Relaxed structures from a DFT study of an O vacancy holding one H in amorphous In-Ga-Zn oxide (In:Ga:Zn = 3:1:1)

They can include metastable forms and reference structures, such as a clean host or a free molecule. Learned potentials proposed many of the starting structures, and made any amorphous part.

A periodic cell (Ga14HIn42O97Zn14, charge +1), relaxed in r2SCAN:
168
Lattice="13.0071 0 0 0 13.0071 0 0 0 13.0071" pbc="T T T"
O 3.17 5.785 0.023
O 2.295 8.451 0.066
O 8.153 8.345 0.238
O 6.353 10.494 0.314
O 3.582 11.226 0.25
O 10.293 5.71 0.524
Ga 5.013 5.997 0.545
Zn 12.781 12.303 0.47
Zn 8.321 10.328 0.61
O 6.935 5.481 0.737
Ga 1.819 6.789 0.736
Ga 11.582 7.022 0.723
O 9.018 0.657 0.82
Ga 8.108 2.211 0.839
In 3.25 3.409 0.872
In 12.605 2.464 0.961
O 1.198 3.804 1.005
In 1.839 10.223 1.067
O 5.411 7.699 1.249
Ga 3.159 0.315 1.401
O 6.335 2.211 1.441
Ga 5.005 10.934 1.433
O 1.524 12.362 1.465
O 11.509 8.799 1.562
O 4.507 4.751 1.976
In 7.474 7.28 1.957
O 11.744 11.994 2.147
O 4.734 12.623 2.236
O 8.64 3.362 2.253
In 6.566 4.168 2.341
O 8.97 11.176 2.264
Zn 9.988 13.005 2.328
O 11.757 3.714 2.374
O 3.454 1.959 2.521
In 10.059 4.979 2.469
O 1.881 6.576 2.54
O 12.067 6.539 2.597
Zn 10.732 10.392 2.618
O 0.938 9.536 2.808
In 0.454 4.983 2.917
O 4.28 10.06 2.86
O 9.141 6.753 3.048
O 0.334 1.634 3.076
In 5.551 1.367 3.217
Ga 12.497 8.265 3.208
O 6.381 6.031 3.433
In 0.438 12.425 3.421
In 3.602 5.824 3.503
O 7.5 9.025 3.46
O 10.317 1.156 3.829
Ga 2.084 1.955 3.817
O 2.137 4.082 3.833
O 2.348 0.012 3.932
O 7.3 0.395 4.018
In 7.705 11.257 3.988
In 5.516 8.759 4.13
O 11.075 9.251 4.127
O 6.549 3.157 4.241
In 8.614 2.385 4.28
In 11.807 2.667 4.264
Zn 2.147 8.914 4.253
In 3.952 11.734 4.364
O 9.962 4.1 4.49
O 3.714 7.762 4.456
In 9.279 8.177 4.542
O 12.607 4.613 4.981
O 0.343 8.093 4.952
O 4.806 0.636 5.138
O 5.822 10.708 5.059
O 12.418 11.861 5.092
O 9.288 11.588 5.222
In 6.348 5.183 5.307
O 2.623 10.466 5.309
O 4.242 5.213 5.373
Zn 10.781 12.919 5.438
O 1.925 2.127 5.652
Ga 10.933 5.189 5.667
O 10.496 6.961 5.773
In 12.377 9.935 5.758
O 6.136 7.423 5.851
In 2.105 4.334 5.958
O 11.818 1.738 6.12
In 6.798 0.742 6.159
O 8.626 1.737 6.275
O 8.606 8.998 6.412
O 2 6.357 6.587
In 3.99 7.049 6.551
In 3.605 1.337 6.776
Ga 0.594 7.461 6.812
O 7.074 4.393 7.005
Zn 5.49 10.688 7.042
Zn 0.414 1.906 7.152
Ga 7.28 7.927 7.192
In 9.071 11.161 7.222
O 3.576 3.517 7.306
O 10.479 4.507 7.329
O 0.706 9.225 7.287
O 10.995 10.013 7.336
In 2.379 10.521 7.378
O 6.984 12.075 7.425
O 10.536 12.758 7.539
In 10.288 1.891 7.629
O 0.801 3.952 7.626
In 10.298 7.975 7.649
O 4.037 12.014 7.576
O 5.566 1.634 7.696
O 3.752 8.892 7.672
O 12.278 6.867 8.046
O 8.476 6.869 8.097
O 0.924 11.908 8.052
In 5.434 3.934 8.249
O 5.044 6.194 8.242
O 6.333 9.189 8.204
Zn 12.027 11.651 8.194
O 2.029 1.448 8.255
In 8.521 4.832 8.519
In 12.107 4.571 8.607
O 12.073 2.361 8.913
In 2.256 3.381 9.023
In 5.602 12.962 8.999
O 9.36 3.003 9.11
In 4.739 7.937 9.316
O 8.738 10.808 9.251
In 1.819 12.948 9.635
O 10.343 8.435 9.73
Ga 7.159 10.067 9.656
O 6.933 3.996 9.796
O 4.175 3.392 9.905
O 5.856 11.23 10.149
O 11.979 11.195 10.133
O 3.004 6.913 10.163
In 12.169 7.456 10.244
Zn 10.247 10.418 10.311
O 3.851 0.207 10.357
In 8.181 2.083 10.478
O 11.893 5.426 10.479
O 2.143 11.036 10.519
O 0.804 8.655 10.571
H 0.567 0.756 10.721
O 6.429 1.069 10.655
O 7.259 8.586 10.719
O 9.863 0.804 10.776
In 11.752 1.675 10.849
O 1.766 4.196 10.846
Ga 0.449 10.445 10.839
O 8.899 5.669 10.899
In 3.696 5.156 11.054
O 4.268 9.091 11.104
Ga 2.51 8.275 11.247
In 4.107 11.254 11.25
In 4.69 1.934 11.417
In 9.092 7.683 11.389
In 7.06 4.864 11.7
O 5.513 6.408 11.672
Zn 0.281 4.715 11.911
Zn 10.35 4.705 11.854
O 11.8 3.375 12.146
O 11.114 7.965 12.104
O 8.296 3.173 12.284
O 9.828 10.827 12.32
Zn 9.835 12.777 12.348
O 4.854 3.809 12.422
In 6.021 8.546 12.411
O 0.157 10.578 12.696
O 11.954 0.825 12.853
O 3.291 1.441 12.943
Zn 11.362 9.763 12.904
O 0.21 6.39 12.967

A periodic cell (Ga14HIn42O97Zn14, charge +1), relaxed in HSE06:
168
Lattice="13.0071 0 0 0 13.0071 0 0 0 13.0071" pbc="T T T"
O 3.184 5.793 0.04
O 3.284 1.418 0.068
O 2.235 8.414 0.054
O 8.156 8.324 0.248
O 3.581 11.065 0.234
O 6.352 10.48 0.318
Zn 12.776 12.333 0.426
O 10.305 5.714 0.546
Ga 5.022 5.999 0.564
Zn 8.306 10.305 0.628
O 6.934 5.462 0.749
Ga 1.805 6.751 0.748
Ga 11.588 7.025 0.723
O 9.019 0.667 0.796
Ga 8.107 2.219 0.835
In 12.634 2.549 0.933
In 3.272 3.405 0.927
In 1.791 10.209 1.011
O 1.242 3.813 1.125
O 5.441 7.695 1.248
Ga 4.994 10.934 1.422
O 1.498 12.324 1.413
O 6.352 2.21 1.467
O 11.518 8.806 1.54
Ga 3.094 0.356 1.61
O 4.515 4.787 2.01
In 7.486 7.263 1.962
O 11.74 12.014 2.112
O 4.749 12.63 2.22
Zn 9.992 0.009 2.304
O 8.644 3.356 2.251
O 8.969 11.176 2.272
O 11.753 3.715 2.384
In 6.566 4.158 2.352
In 10.047 4.971 2.471
O 3.525 2.056 2.619
O 1.874 6.552 2.55
O 12.091 6.557 2.59
Zn 10.748 10.403 2.602
O 0.96 9.512 2.771
O 4.365 10.081 2.903
In 0.437 4.99 2.962
O 9.171 6.766 3.028
O 0.355 1.656 3.131
In 5.575 1.359 3.235
Ga 12.515 8.275 3.191
In 0.443 12.466 3.366
In 3.574 5.835 3.518
O 6.461 5.996 3.45
O 7.518 9.017 3.476
O 2.427 0.03 3.686
O 10.314 1.158 3.826
Ga 2.096 2.028 3.842
O 2.107 4.101 3.915
O 7.297 0.379 4.044
In 7.723 11.255 3.998
O 11.082 9.251 4.107
O 6.56 3.141 4.244
In 5.545 8.774 4.158
Zn 2.171 8.959 4.236
In 8.611 2.376 4.283
In 11.79 2.666 4.267
In 3.998 11.741 4.345
O 3.732 7.778 4.447
O 9.935 4.095 4.487
In 9.288 8.179 4.528
O 0.354 8.121 4.937
O 12.557 4.605 4.98
O 12.449 11.859 5.029
O 5.861 10.712 5.084
O 4.809 0.612 5.157
O 9.293 11.579 5.233
In 6.335 5.169 5.307
O 2.634 10.533 5.287
O 4.239 5.225 5.369
Zn 10.798 12.906 5.423
O 1.978 2.074 5.674
Ga 10.898 5.19 5.656
In 12.375 9.944 5.725
O 10.474 6.96 5.758
O 6.128 7.425 5.851
In 2.153 4.337 6.011
O 11.82 1.746 6.129
In 6.807 0.739 6.181
O 8.631 1.722 6.265
O 8.602 8.986 6.411
In 3.989 7.063 6.533
O 2 6.369 6.573
In 3.634 1.323 6.811
Ga 0.604 7.489 6.79
O 7.03 4.385 7.006
Zn 0.437 1.906 7.141
Zn 5.525 10.731 7.056
Ga 7.269 7.929 7.194
O 0.717 9.258 7.243
In 9.081 11.153 7.221
O 3.592 3.512 7.337
O 10.469 4.545 7.337
O 10.998 9.995 7.3
In 2.389 10.538 7.354
O 6.998 12.096 7.457
O 10.554 12.737 7.526
In 10.289 1.849 7.631
O 0.826 3.938 7.642
In 10.282 7.965 7.624
O 4.045 12.017 7.607
O 5.57 1.618 7.715
O 3.707 8.875 7.665
O 12.282 6.895 8.009
O 0.943 11.917 8.037
O 8.466 6.85 8.071
O 5.027 6.208 8.223
O 6.309 9.178 8.213
Zn 12.048 11.616 8.18
O 2.046 1.446 8.274
In 5.425 3.96 8.289
In 8.507 4.814 8.467
In 12.113 4.573 8.566
O 12.034 2.388 8.933
O 9.275 2.959 9.032
In 2.273 3.36 9.048
In 5.59 12.974 9.041
O 8.718 10.789 9.231
In 4.679 7.928 9.294
In 1.812 12.939 9.638
O 10.325 8.416 9.704
Ga 7.135 10.065 9.657
O 6.941 4.045 9.801
O 4.182 3.378 9.937
O 11.976 11.132 10.098
O 3.004 6.862 10.184
In 12.153 7.477 10.195
O 5.839 11.232 10.164
Zn 10.23 10.391 10.283
O 3.832 0.194 10.406
O 11.906 5.454 10.415
In 8.142 2.113 10.469
O 2.135 11.03 10.499
O 0.807 8.63 10.552
H 0.534 0.724 10.687
O 6.397 1.1 10.677
O 7.275 8.612 10.748
O 9.839 0.849 10.788
Ga 0.453 10.419 10.814
In 11.727 1.708 10.866
O 1.775 4.165 10.858
O 8.906 5.694 10.931
In 3.698 5.123 11.099
O 4.256 9.052 11.085
Ga 2.501 8.224 11.256
In 4.081 11.219 11.252
In 9.092 7.697 11.397
In 4.641 1.897 11.49
In 7.085 4.893 11.707
O 5.517 6.379 11.695
Zn 0.259 4.772 11.81
Zn 10.354 4.744 11.865
O 11.803 3.427 12.124
O 11.116 7.952 12.08
O 8.268 3.175 12.275
O 9.796 10.809 12.295
Zn 9.705 12.744 12.29
In 6.021 8.543 12.415
O 4.807 3.77 12.46
O 0.126 10.589 12.655
O 12.057 0.916 12.841
Zn 11.349 9.755 12.876
O 0.202 6.359 12.973

A periodic cell (Ga14In42O98Zn14), relaxed in r2SCAN:
168
Lattice="13.0071 0 0 0 13.0071 0 0 0 13.0071" pbc="T T T"
O 11.776 0.802 0.04
O 3.174 5.799 0.044
O 3.331 1.448 0.065
O 2.248 8.459 0.057
O 3.569 11.105 0.25
O 8.155 8.364 0.258
O 6.345 10.509 0.305
O 10.302 5.751 0.527
Ga 5.019 6.013 0.567
Zn 8.32 10.375 0.588
Ga 1.812 6.8 0.743
Ga 11.589 7.072 0.723
O 6.944 5.497 0.765
O 8.926 0.629 0.869
Ga 8.1 2.219 0.871
In 3.253 3.431 0.915
In 12.567 2.461 0.996
In 1.739 10.271 0.995
O 1.191 3.794 1.053
O 5.417 7.713 1.269
O 1.484 12.448 1.276
Ga 4.993 10.934 1.433
O 6.328 2.247 1.471
Ga 3.115 0.367 1.597
O 11.572 8.836 1.556
O 4.509 4.792 2.01
In 7.476 7.307 1.984
O 11.669 11.933 2.133
O 4.764 12.637 2.233
Zn 10.055 0.015 2.289
O 8.642 3.383 2.273
O 8.921 11.164 2.273
O 11.744 3.74 2.4
In 6.568 4.19 2.373
In 10.057 5.008 2.475
O 1.874 6.589 2.55
O 3.509 2.06 2.622
O 12.071 6.571 2.608
Zn 10.684 10.395 2.656
O 0.968 9.593 2.801
In 0.438 5.004 2.934
O 4.349 10.079 2.911
O 9.165 6.788 3.043
O 0.331 1.663 3.098
In 5.562 1.386 3.245
Ga 12.518 8.301 3.205
In 0.361 12.434 3.224
In 3.578 5.846 3.533
O 6.42 6.038 3.473
O 7.507 9.017 3.502
O 2.377 12.989 3.62
O 10.324 1.177 3.828
Ga 2.071 1.983 3.832
O 2.105 4.103 3.882
In 7.706 11.276 3.995
O 7.292 0.414 4.062
O 11.087 9.251 4.141
In 5.533 8.772 4.183
Zn 2.177 8.975 4.243
In 8.62 2.39 4.294
In 11.798 2.687 4.288
O 6.553 3.166 4.271
In 3.969 11.746 4.354
O 9.943 4.122 4.508
O 3.715 7.783 4.48
In 9.291 8.191 4.56
O 0.376 8.136 4.94
O 12.589 4.627 5.007
O 12.488 11.906 5.031
O 5.847 10.725 5.106
O 4.78 0.622 5.158
O 9.3 11.602 5.223
In 6.344 5.182 5.341
O 2.647 10.514 5.337
O 4.236 5.217 5.391
Zn 10.824 12.915 5.415
O 1.948 2.062 5.66
Ga 10.916 5.196 5.69
In 12.423 9.992 5.735
O 10.494 6.968 5.786
O 6.127 7.425 5.883
In 2.112 4.323 5.997
O 11.824 1.746 6.134
In 6.806 0.75 6.188
O 8.63 1.75 6.291
O 8.604 9.009 6.429
O 1.989 6.36 6.587
In 3.979 7.05 6.574
In 3.616 1.328 6.821
Ga 0.59 7.478 6.806
O 7.064 4.379 7.033
Zn 5.512 10.722 7.075
Zn 0.403 1.884 7.2
Ga 7.286 7.934 7.208
In 9.092 11.163 7.222
O 3.575 3.508 7.341
O 0.718 9.239 7.284
O 11.01 10.012 7.29
O 10.471 4.514 7.355
In 2.399 10.516 7.415
O 7.002 12.096 7.465
O 10.552 12.758 7.524
In 10.292 1.886 7.646
O 4.048 12.032 7.636
O 5.574 1.633 7.726
O 0.816 3.94 7.65
In 10.308 7.988 7.656
O 3.751 8.878 7.698
O 12.283 6.871 8.041
O 0.93 11.928 8.004
O 8.479 6.861 8.091
O 6.334 9.192 8.221
Zn 12.037 11.649 8.178
O 2.031 1.446 8.283
In 5.434 3.924 8.294
O 5.045 6.181 8.252
In 8.515 4.829 8.545
In 12.113 4.572 8.615
O 12.065 2.374 8.916
O 9.323 2.981 9.11
In 2.25 3.359 9.075
In 5.626 12.976 9.057
O 8.756 10.794 9.246
In 4.759 7.923 9.334
In 1.888 12.895 9.609
O 10.328 8.42 9.733
Ga 7.178 10.061 9.67
O 6.93 4.021 9.827
O 4.173 3.355 9.948
O 11.983 11.071 10.045
O 3.032 6.892 10.172
O 5.879 11.224 10.173
In 12.151 7.46 10.262
O 3.879 0.183 10.426
Zn 10.231 10.423 10.367
O 2.221 10.91 10.366
In 8.223 2.052 10.536
O 11.894 5.428 10.487
O 0.824 8.6 10.544
O 6.436 1.095 10.7
O 7.281 8.581 10.733
Ga 0.49 10.401 10.732
O 9.895 0.788 10.816
In 11.801 1.653 10.872
O 1.772 4.225 10.87
O 8.914 5.678 10.927
O 0.593 0.578 11.039
In 3.714 5.144 11.082
O 4.296 9.055 11.122
Ga 2.523 8.255 11.25
In 4.119 11.212 11.267
In 9.118 7.693 11.432
In 4.682 1.912 11.502
In 7.078 4.87 11.729
O 5.527 6.407 11.697
Zn 0.281 4.709 11.935
Zn 10.369 4.708 11.874
O 11.135 8.044 12.12
O 11.814 3.377 12.165
O 8.312 3.183 12.316
O 9.845 10.865 12.336
In 6.039 8.552 12.428
O 4.855 3.819 12.459
Zn 9.981 12.839 12.47
O 0.194 10.685 12.568
Zn 0.313 12.694 12.736
O 0.203 6.383 12.985
Zn 11.433 9.907 12.956

A periodic cell (Ga14HIn42O97Zn14, net moment 1 μB), relaxed in r2SCAN:
168
Lattice="13.0071 0 0 0 13.0071 0 0 0 13.0071" pbc="T T T"
O 3.167 5.871 0.011
O 2.258 8.527 0.024
O 3.657 11.267 0.231
O 8.155 8.346 0.273
O 6.426 10.508 0.348
O 10.304 5.769 0.483
Ga 4.996 6.027 0.526
Ga 11.628 7.09 0.621
Zn 11.514 10.377 0.588
O 6.904 5.496 0.73
Ga 1.791 6.86 0.7
Zn 8.403 10.314 0.704
O 8.882 0.639 0.777
Ga 8.038 2.219 0.834
In 12.714 2.37 0.871
In 3.258 3.427 0.93
O 1.226 3.898 1.008
In 1.849 10.316 0.996
O 5.405 7.717 1.245
O 1.608 12.496 1.339
Ga 3.266 0.326 1.361
Ga 5.064 10.947 1.438
O 6.275 2.255 1.484
O 12.044 8.723 1.483
O 4.486 4.8 1.989
In 7.463 7.275 1.963
O 11.612 11.81 2.044
Zn 10.006 0.025 2.17
O 8.619 3.376 2.227
O 11.779 3.611 2.278
O 4.78 12.63 2.268
In 6.555 4.207 2.36
In 10.121 4.965 2.406
O 8.904 11.222 2.368
O 1.8 6.702 2.51
O 3.409 1.918 2.578
O 11.942 6.415 2.624
In 0.451 4.968 2.845
O 1.107 10.043 2.894
O 4.369 10.07 2.876
O 0.314 1.511 3.039
O 9.111 6.683 3.045
Ga 12.339 8.148 3.229
In 0.435 12.168 3.178
In 5.529 1.399 3.267
In 3.526 5.875 3.504
O 6.367 6.056 3.456
O 7.492 8.981 3.483
Zn 10.578 10.919 3.518
O 10.302 1.114 3.77
Ga 2.024 1.694 3.824
O 2.144 4.212 3.814
In 7.617 11.284 4.008
O 2.256 12.84 3.98
O 7.28 0.432 4.081
In 5.516 8.725 4.14
O 10.996 9.149 4.129
In 8.622 2.378 4.242
In 11.827 2.611 4.179
Zn 2.154 9.002 4.199
O 6.551 3.174 4.26
O 9.992 4.05 4.436
In 3.952 11.69 4.379
O 3.684 7.783 4.459
In 9.215 8.086 4.553
O 0.355 8.127 4.84
O 12.195 11.723 4.819
O 12.613 4.547 4.949
O 5.841 10.689 5.09
O 9.339 11.517 5.147
O 4.773 0.612 5.153
In 6.327 5.19 5.324
O 4.235 5.244 5.382
O 2.771 10.375 5.432
Zn 10.785 13.002 5.466
O 1.921 2.101 5.61
Ga 10.944 5.119 5.635
In 12.427 9.907 5.747
O 10.483 6.889 5.774
In 2.09 4.306 5.91
O 6.125 7.428 5.88
O 11.824 1.719 6.086
In 6.812 0.777 6.189
O 8.666 1.74 6.261
O 8.62 8.985 6.424
O 1.982 6.328 6.562
In 3.967 7.057 6.575
In 3.596 1.319 6.782
Ga 0.585 7.416 6.798
O 7.079 4.372 7.008
Zn 0.419 1.867 7.122
Zn 5.536 10.69 7.06
Ga 7.285 7.929 7.207
O 0.731 9.176 7.239
In 9.11 11.139 7.222
O 3.555 3.483 7.284
O 10.499 4.404 7.299
O 11.022 9.996 7.288
O 7.051 12.075 7.408
In 2.422 10.463 7.477
O 10.54 12.765 7.501
In 10.299 1.942 7.625
O 0.787 3.899 7.595
In 10.312 7.952 7.64
O 4.085 11.986 7.618
O 5.566 1.629 7.702
O 3.75 8.821 7.778
O 12.276 6.823 8.018
O 0.912 11.883 7.984
O 8.48 6.838 8.068
In 5.411 3.947 8.233
O 5.047 6.163 8.248
O 6.356 9.194 8.222
Zn 12.006 11.618 8.203
O 2.01 1.402 8.252
In 8.519 4.824 8.543
In 12.121 4.569 8.591
O 12.091 2.303 8.956
In 2.233 3.344 9.011
In 5.578 12.946 9.002
O 9.416 3.029 9.188
O 8.82 10.763 9.273
In 4.811 7.879 9.387
O 10.338 8.403 9.698
Ga 7.213 10.075 9.667
In 1.75 12.898 9.654
O 6.915 3.971 9.782
O 4.148 3.416 9.886
O 11.967 11.151 10.097
O 3.002 6.937 10.158
O 5.9 11.234 10.156
In 12.128 7.441 10.311
O 3.806 0.191 10.361
O 2.19 10.863 10.367
In 8.1 2.096 10.457
O 11.868 5.396 10.458
Zn 10.266 10.343 10.486
O 6.367 1.069 10.634
O 0.77 8.629 10.571
O 9.663 0.723 10.699
O 7.285 8.589 10.73
In 11.456 1.746 10.847
O 1.732 4.209 10.804
Ga 0.43 10.415 10.832
O 8.865 5.674 10.883
In 3.645 5.175 11.06
O 4.312 9.088 11.129
Ga 2.511 8.333 11.204
In 4.111 11.239 11.208
In 4.678 1.978 11.384
In 9.112 7.684 11.44
O 5.517 6.445 11.627
In 7.025 4.88 11.689
Zn 10.347 4.753 11.836
Zn 0.27 4.672 11.923
O 11.08 8.013 12.086
O 11.747 3.373 12.162
O 8.208 3.168 12.273
Zn 9.856 12.758 12.347
O 4.83 3.875 12.406
In 6.058 8.585 12.435
O 9.917 10.803 12.454
O 0.265 10.865 12.634
O 11.666 0.654 12.698
H 0.979 1.477 12.74
Zn 0.414 12.842 12.777
O 0.221 6.379 12.893
O 3.456 1.5 12.98

A periodic cell (Ga14HIn42O97Zn14, net moment 1 μB), relaxed in HSE06:
168
Lattice="13.0071 0 0 0 13.0071 0 0 0 13.0071" pbc="T T T"
O 3.184 5.899 0.021
O 2.238 8.514 0.032
O 3.667 11.226 0.216
O 8.162 8.334 0.28
O 6.424 10.496 0.338
O 10.331 5.755 0.496
Ga 5.01 6.019 0.535
Ga 11.634 7.082 0.611
Zn 11.506 10.358 0.591
O 6.907 5.478 0.735
Ga 1.789 6.841 0.718
Zn 8.396 10.316 0.698
O 8.894 0.648 0.767
Ga 8.034 2.216 0.831
In 12.743 2.446 0.854
In 3.263 3.429 0.959
In 1.866 10.316 0.978
O 1.261 3.943 1.082
O 5.435 7.707 1.24
O 1.622 12.49 1.337
Ga 3.254 0.354 1.382
Ga 5.07 10.962 1.422
O 6.281 2.244 1.505
O 12.006 8.698 1.506
O 4.49 4.812 2.01
In 7.474 7.262 1.962
O 11.619 11.813 2.037
Zn 10.002 0.026 2.168
O 8.619 3.369 2.221
O 4.775 12.644 2.247
O 11.778 3.594 2.281
In 6.559 4.193 2.359
In 10.119 4.956 2.408
O 8.899 11.22 2.379
O 1.792 6.704 2.522
O 3.402 1.922 2.604
O 11.941 6.381 2.636
In 0.45 4.964 2.885
O 1.147 10.074 2.869
O 4.421 10.097 2.881
O 9.138 6.698 3.024
O 0.315 1.499 3.092
Ga 12.282 8.103 3.242
In 0.445 12.154 3.176
In 5.535 1.389 3.277
In 3.505 5.879 3.504
O 6.439 6.014 3.46
O 7.49 8.964 3.492
Zn 10.579 10.906 3.504
O 10.291 1.112 3.776
Ga 2.02 1.664 3.85
O 2.137 4.253 3.866
In 7.631 11.286 4.022
O 2.263 12.82 3.979
O 7.27 0.417 4.097
In 5.522 8.749 4.149
O 10.963 9.132 4.133
In 8.617 2.373 4.24
In 11.816 2.599 4.177
Zn 2.149 9.004 4.179
O 6.552 3.154 4.254
O 9.969 4.045 4.426
O 3.703 7.786 4.432
In 3.969 11.692 4.364
In 9.185 8.072 4.557
O 0.335 8.135 4.816
O 12.196 11.695 4.802
O 12.572 4.527 4.945
O 5.866 10.699 5.09
O 4.769 0.605 5.155
O 9.341 11.504 5.159
In 6.313 5.176 5.311
O 4.239 5.26 5.375
O 2.827 10.358 5.411
Zn 10.797 12.989 5.46
O 1.958 2.108 5.624
Ga 10.917 5.114 5.621
In 12.384 9.883 5.728
O 10.451 6.881 5.77
In 2.135 4.317 5.938
O 6.119 7.435 5.871
O 11.821 1.721 6.09
In 6.817 0.776 6.197
O 8.665 1.733 6.249
O 8.606 8.968 6.434
O 1.987 6.346 6.539
In 3.972 7.071 6.547
In 3.616 1.337 6.787
Ga 0.592 7.43 6.786
O 7.04 4.373 6.998
Zn 0.432 1.9 7.106
Zn 5.564 10.722 7.057
Ga 7.263 7.923 7.215
O 0.732 9.195 7.184
In 9.119 11.136 7.226
O 3.574 3.495 7.305
O 10.494 4.434 7.3
O 11.014 9.975 7.282
In 2.427 10.467 7.429
O 7.065 12.086 7.413
O 10.556 12.748 7.497
In 10.296 1.911 7.618
O 0.813 3.914 7.608
In 10.287 7.94 7.632
O 4.092 11.972 7.634
O 5.563 1.612 7.696
O 3.699 8.8 7.77
O 12.278 6.845 7.991
O 0.94 11.867 7.989
O 8.463 6.822 8.059
O 5.04 6.192 8.229
O 6.33 9.184 8.233
Zn 12.028 11.589 8.204
O 2.025 1.411 8.251
In 5.405 3.993 8.259
In 8.504 4.807 8.487
In 12.125 4.585 8.554
O 12.057 2.341 8.948
In 2.249 3.337 9.022
In 5.567 12.953 9.012
O 9.339 3.001 9.105
O 8.805 10.75 9.259
In 4.748 7.887 9.362
In 1.774 12.892 9.636
O 10.33 8.391 9.686
Ga 7.197 10.073 9.666
O 6.919 4.023 9.78
O 4.157 3.427 9.9
O 11.974 11.114 10.092
O 3.002 6.911 10.183
O 5.896 11.244 10.158
In 12.125 7.468 10.281
O 3.811 0.189 10.371
In 8.086 2.115 10.448
O 11.894 5.424 10.414
O 2.178 10.9 10.416
Zn 10.256 10.344 10.474
O 6.35 1.105 10.616
O 0.78 8.627 10.567
O 9.66 0.772 10.688
In 11.47 1.753 10.833
O 1.751 4.191 10.807
O 7.311 8.618 10.758
O 8.883 5.692 10.914
Ga 0.436 10.411 10.851
In 3.647 5.164 11.094
O 4.305 9.072 11.115
Ga 2.507 8.303 11.227
In 4.109 11.227 11.203
In 4.666 1.981 11.399
In 9.117 7.695 11.447
O 5.529 6.426 11.646
In 7.056 4.907 11.688
Zn 10.376 4.784 11.831
Zn 0.262 4.717 11.851
O 11.768 3.39 12.13
O 11.088 7.994 12.07
O 8.162 3.158 12.265
Zn 9.853 12.774 12.32
O 4.787 3.861 12.433
In 6.066 8.573 12.434
O 9.912 10.809 12.448
O 11.669 0.662 12.637
O 0.256 10.834 12.652
H 0.977 1.515 12.888
O 0.227 6.375 12.897
Zn 0.345 12.812 12.865
O 3.451 1.51 12.995
